Relaxed crystal structures

La3SiO2N3 (Fmm2), relaxed in r2SCAN:
{"group": "Fmm2", "cell": {"a": 9.696, "b": 11.12, "c": 9.549}, "sites": [["La", "4a", 0, 0, 0], ["La", "4a", 0, 0, 0.3453], ["La", "8b", 0.25, 0.25, 0.4173], ["La", "8d", 0.1784, 0, 0.6774], ["Si", "8c", 0, 0.2477, 0.1805], ["O", "8c", 0, 0.1542, 0.5407], ["O", "8d", 0.2424, 0, 0.4274], ["N", "8c", 0, 0.1512, 0.8176], ["N", "16e", 0.1404, 0.1514, 0.1787]]}
